Relaxed crystal structures

NdSiBO5 (P31), relaxed in r2SCAN:
{"group": "P3_1", "cell": {"a": 6.831, "c": 6.623}, "sites": [["Nd", "3a", 0.0007, 0.4169, 0], ["Si", "3a", 0.4167, -0.0017, 0.1643], ["B", "3a", 0.1162, 0.1, 0.3626], ["O", "3a", 0.0673, 0.0127, 0.5655], ["O", "3a", 0.1395, 0.3315, 0.3491], ["O", "3a", 0.1481, 0.6043, 0.6647], ["O", "3a", 0.3514, 0.1557, 0.3082], ["O", "3a", 0.5252, 0.3903, 0.6676]]}

TlGaSi2O6 (I41/a), relaxed in r2SCAN:
{"group": "I4_1/a", "origin": 2, "cell": {"a": 13.244, "c": 13.976}, "sites": [["Tl", "16f", 0.3744, 0.3601, 0.119], ["Si", "16f", 0.0535, 0.3957, 0.1662], ["Ga", "16f", 0.1719, 0.6104, 0.1276], ["Si", "16f", 0.3998, 0.6385, 0.0862], ["O", "16f", 0.1267, 0.3134, 0.1149], ["O", "16f", 0.0848, 0.5055, 0.1288], ["O", "16f", 0.1429, 0.6896, 0.2316], ["O", "16f", 0.1331, 0.694, 0.031], ["O", "16f", 0.3041, 0.5719, 0.1207], ["O", "16f", 0.4908, 0.6209, 0.1637]]}

SrY2Si3O10 (P-1), relaxed in r2SCAN:
{"group": "P-1", "cell": {"a": 6.763, "b": 6.901, "c": 9.281, "alpha": 72.31, "beta": 86.39, "gamma": 88.05}, "sites": [["Sr", "2i", 0.0977, 0.4057, 0.3179], ["Y", "2i", 0.3406, 0.237, 0.6903], ["Y", "2i", 0.3609, 0.7458, 0.9927], ["Si", "2i", 0.1651, 0.8583, 0.3319], ["Si", "2i", 0.1726, 0.2272, 0.0412], ["Si", "2i", 0.3791, 0.755, 0.6273], ["O", "2i", 0.0303, 0.2781, 0.618], ["O", "2i", 0.0329, 0.7088, 0.0371], ["O", "2i", 0.1153, 0.0855, 0.2195], ["O", "2i", 0.2397, 0.8859, 0.4883], ["O", "2i", 0.2698, 0.5445, 0.7169], ["O", "2i", 0.3184, 0.3994, 0.0656], ["O", "2i", 0.3226, 0.1029, 0.9546], ["O", "2i", 0.3308, 0.7427, 0.2506], ["O", "2i", 0.3862, 0.8945, 0.7404], ["O", "2i", 0.4116, 0.2929, 0.4482]]}
